Relaxed point defects in Sn3GeO8 (Immm)

Each is one defect in a periodic cell, named by the atoms that it adds and removes. Nearby atoms may have rearranged, and its site needn't be the most stable one. Unless it was free, the lattice is the bulk crystal's, which may come from another functional.

Mn in place of one Ge atom (Ge7MnO64Sn24, charge +1, atomic moments summing to 2.1 μB), loosely relaxed in r2SCAN:
96
Lattice="6.2385 6.609 -6.627 6.2385 6.609 6.627 6.2385 -6.609 -6.627" pbc="T T T"
Sn 9.358 -3.303 -9.941
Sn 10.912 0.006 -9.941
O 12.475 1.346 -9.94
O 11.028 3.307 -8.7
O 13.922 3.307 -8.7
O 7.904 -0.003 -7.872
O 10.807 -0.007 -7.871
Sn 6.237 -6.609 -6.626
Sn 7.789 -3.303 -6.627
O 6.237 -1.997 -6.624
O 9.354 -1.961 -6.619
Sn 6.237 0.003 -6.626
Ge 9.356 0.001 -6.627
O 9.358 1.963 -6.636
O 12.476 2 -6.631
Sn 7.792 3.306 -6.629
Sn 10.924 3.306 -6.628
Sn 14.028 3.306 -6.627
O 9.358 4.648 -6.634
O 12.476 4.612 -6.628
O 15.592 4.648 -6.634
O 7.905 0.009 -5.384
O 10.809 0.005 -5.383
O 7.905 6.605 -5.384
O 10.809 6.609 -5.383
O 14.143 6.609 -5.383
O 17.046 6.605 -5.384
O 4.791 -3.305 -4.554
O 7.684 -3.304 -4.554
O 4.785 3.304 -4.558
O 7.689 3.304 -4.558
O 11.022 3.305 -4.56
O 13.928 3.305 -4.559
Mn 6.237 -3.303 -3.313
O 6.237 -1.345 -3.315
O 9.357 -1.305 -3.315
Sn 4.674 -0.005 -3.314
Sn 7.801 -0.004 -3.314
Sn 10.912 0.002 -3.314
O 3.119 1.305 -3.313
O 6.237 1.34 -3.313
O 9.355 1.305 -3.312
O 12.475 1.349 -3.313
Ge 6.237 3.306 -3.314
Sn 9.355 3.306 -3.313
Ge 12.476 3.306 -3.314
O 6.237 5.27 -3.315
O 9.355 5.306 -3.315
O 12.475 5.263 -3.315
O 15.596 5.307 -3.315
Sn 7.801 6.616 -3.314
Sn 10.912 6.609 -3.314
Sn 14.038 6.609 -3.314
O 9.357 7.917 -3.312
O 15.594 7.916 -3.313
O 12.475 7.953 -3.313
O 4.786 3.306 -2.07
O 7.689 3.306 -2.069
O 11.023 3.307 -2.068
O 13.929 3.307 -2.068
O 11.024 9.916 -2.07
O 13.928 9.916 -2.069
O 1.665 0.003 -1.245
O 4.569 0.006 -1.244
O 7.905 0.006 -1.244
O 10.809 0.003 -1.245
O 7.905 6.604 -1.244
O 10.809 6.607 -1.245
Ge 3.118 0.001 0
Sn 6.237 0.003 -0.002
Ge 9.356 0.001 0
O 3.116 1.964 0.006
O 6.237 2.002 0.001
O 9.359 1.963 0.007
O 12.475 2 0
Sn 4.682 3.306 0.001
Sn 7.793 3.306 0.001
Sn 10.923 3.306 0
O 6.237 4.61 0.003
O 9.359 4.649 0.008
Sn 6.237 6.609 -0.002
Ge 9.356 6.61 -0.001
O 9.354 8.573 -0.009
O 12.475 8.611 -0.005
Sn 10.92 9.915 -0.002
O 12.475 11.219 -0.001
O 7.904 6.614 1.244
O 10.808 6.617 1.243
O 4.785 3.305 2.069
O 7.689 3.305 2.069
Sn 3.121 3.306 3.313
Ge 6.237 3.306 3.313
Sn 9.354 3.306 3.313
O 6.237 5.267 3.312
O 9.355 5.304 3.312
Sn 7.8 6.611 3.313

Mn in place of one Ge atom (Ge7MnO64Sn24, charge -1, atomic moments summing to 3.9 μB), loosely relaxed in r2SCAN:
96
Lattice="6.2385 6.609 -6.627 6.2385 6.609 6.627 6.2385 -6.609 -6.627" pbc="T T T"
Sn 12.475 0.004 -13.247
Sn 10.913 -0.024 -9.941
O 12.476 1.211 -9.94
O 10.982 3.307 -8.676
O 13.975 3.308 -8.672
O 7.898 0 -7.874
O 10.801 -0.015 -7.865
Sn 7.795 -3.303 -6.609
O 9.359 -1.957 -6.632
Sn 6.237 -0.001 -6.62
Ge 9.356 0.001 -6.627
Sn 12.476 0.004 -6.635
O 9.353 1.958 -6.623
O 12.476 2.001 -6.618
Sn 7.796 3.306 -6.629
Sn 10.917 3.306 -6.646
Sn 14.036 3.305 -6.644
O 6.237 4.609 -6.626
O 12.476 4.611 -6.615
O 9.354 4.653 -6.62
O 15.599 4.653 -6.618
O 7.911 0.018 -5.39
O 10.815 0.003 -5.381
O 7.911 6.597 -5.39
O 10.815 6.612 -5.381
O 14.137 6.612 -5.381
O 17.041 6.598 -5.39
O 4.738 -3.305 -4.583
O 7.731 -3.304 -4.579
O 4.767 3.304 -4.565
O 7.707 3.305 -4.566
O 11.024 3.304 -4.563
O 13.927 3.305 -4.562
Sn 3.131 -3.303 -3.315
Mn 6.237 -3.303 -3.314
Sn 9.343 -3.303 -3.312
O 9.359 -1.292 -3.317
O 6.237 -1.208 -3.315
Sn 4.674 0.026 -3.314
Sn 7.8 0.027 -3.314
Sn 10.911 -0.002 -3.314
O 9.365 1.311 -3.312
O 12.476 1.343 -3.313
O 6.237 1.405 -3.313
Ge 6.237 3.306 -3.314
Sn 9.361 3.306 -3.314
Ge 12.476 3.306 -3.314
Sn 15.59 3.306 -3.314
O 6.237 5.207 -3.315
O 9.365 5.301 -3.316
O 12.475 5.268 -3.315
O 15.586 5.301 -3.316
Sn 7.8 6.585 -3.314
Sn 10.912 6.614 -3.314
Sn 14.039 6.614 -3.314
O 9.359 7.904 -3.313
O 15.592 7.904 -3.311
O 12.475 7.956 -3.313
O 4.767 3.307 -2.062
O 7.707 3.307 -2.063
O 11.025 3.307 -2.066
O 13.927 3.307 -2.065
O 11.024 9.916 -2.069
O 13.928 9.917 -2.07
O 1.659 -0.001 -1.247
O 4.563 0.015 -1.238
O 7.911 0.014 -1.238
O 10.815 -0.001 -1.247
O 7.911 6.595 -1.238
O 10.814 6.61 -1.247
Ge 3.118 0.001 0
Sn 6.237 -0.001 -0.008
Ge 9.356 0.001 0
O 3.121 1.959 -0.007
O 6.237 2.002 -0.002
O 9.352 1.958 -0.01
O 12.475 2 -0.013
Sn 4.678 3.306 0.001
Sn 7.796 3.306 0
Sn 10.916 3.306 0.017
O 6.237 4.609 0.002
O 12.475 4.611 -0.01
O 9.352 4.653 -0.008
Ge 9.356 6.61 0
O 9.361 8.567 0.007
O 12.476 8.611 -0.003
Sn 10.917 9.915 -0.001
O 7.898 6.611 1.246
O 10.802 6.626 1.237
O 4.784 3.304 2.069
O 7.689 3.305 2.068
Ge 6.237 3.306 3.313
O 6.237 5.264 3.312
O 9.354 5.317 3.312
Sn 7.801 6.607 3.313
O 9.348 7.92 3.315

Mn in place of one Ge atom (Ge7MnO64Sn24, atomic moments summing to 2.9 μB), loosely relaxed in r2SCAN:
96
Lattice="6.2385 6.609 -6.627 6.2385 6.609 6.627 6.2385 -6.609 -6.627" pbc="T T T"
Sn 10.909 0.004 -9.941
O 12.475 1.348 -9.94
O 11.02 3.307 -8.698
O 13.932 3.308 -8.698
O 7.904 -0.001 -7.872
O 10.81 0.001 -7.871
Sn 7.794 -3.303 -6.626
O 9.358 -1.961 -6.624
Ge 9.356 0.001 -6.627
Sn 12.476 0.002 -6.626
O 9.355 1.962 -6.631
O 12.475 2.003 -6.625
Sn 7.791 3.306 -6.627
Sn 10.918 3.305 -6.628
Sn 14.033 3.305 -6.628
O 6.237 4.611 -6.626
O 9.355 4.649 -6.628
O 12.475 4.609 -6.622
O 15.596 4.649 -6.628
O 7.903 0.002 -5.384
O 10.809 0.003 -5.383
O 7.903 6.613 -5.383
O 10.809 6.611 -5.383
O 14.143 6.611 -5.383
O 17.049 6.613 -5.384
O 4.781 -3.305 -4.556
O 7.693 -3.304 -4.557
O 4.786 3.305 -4.558
O 7.688 3.305 -4.557
O 11.021 3.305 -4.559
O 13.93 3.305 -4.559
Mn 6.237 -3.303 -3.314
O 6.237 -1.346 -3.315
O 9.358 -1.304 -3.315
Sn 4.672 -0.002 -3.314
Sn 7.803 -0.002 -3.314
Sn 10.913 0.003 -3.314
O 3.118 1.305 -3.313
O 6.237 1.337 -3.313
O 9.356 1.305 -3.312
O 12.476 1.346 -3.313
Ge 6.237 3.306 -3.314
Sn 9.356 3.306 -3.314
Ge 12.476 3.305 -3.314
Sn 15.595 3.306 -3.314
O 6.237 5.274 -3.315
O 9.355 5.307 -3.315
O 12.475 5.265 -3.315
O 15.595 5.306 -3.316
Sn 7.803 6.614 -3.314
Sn 10.912 6.608 -3.314
Sn 14.038 6.608 -3.314
O 9.358 7.916 -3.313
O 15.593 7.916 -3.313
O 12.475 7.952 -3.313
O 4.786 3.307 -2.07
O 7.689 3.307 -2.07
O 11.021 3.307 -2.069
O 13.931 3.307 -2.069
O 11.024 9.916 -2.069
O 13.927 9.916 -2.068
O 1.665 0.001 -1.245
O 4.571 -0.001 -1.244
O 7.903 -0.001 -1.245
O 10.809 0.001 -1.245
O 7.903 6.611 -1.244
O 10.809 6.609 -1.245
Ge 3.118 0.001 0
Sn 6.237 0.001 0.001
Ge 9.356 0.001 -0.001
Sn 12.476 0.002 -0.002
O 3.119 1.963 0.001
O 6.237 2 -0.002
O 9.355 1.962 0.001
O 12.475 2.003 -0.005
Sn 4.684 3.306 -0.001
Sn 7.791 3.306 -0.001
Sn 10.918 3.306 0.001
O 6.237 4.611 0
O 9.355 4.649 0.002
O 12.475 4.609 -0.002
Ge 9.356 6.61 -0.001
Sn 12.476 6.61 -0.002
O 9.358 8.572 -0.003
O 12.475 8.609 -0.002
Sn 10.922 9.915 -0.001
O 7.904 6.612 1.244
O 10.81 6.61 1.243
O 4.785 3.304 2.068
O 7.689 3.305 2.068
Sn 3.121 3.307 3.313
Ge 6.237 3.306 3.313
Sn 9.353 3.306 3.313
O 6.237 5.268 3.312
O 9.355 5.305 3.312
Sn 7.799 6.612 3.313
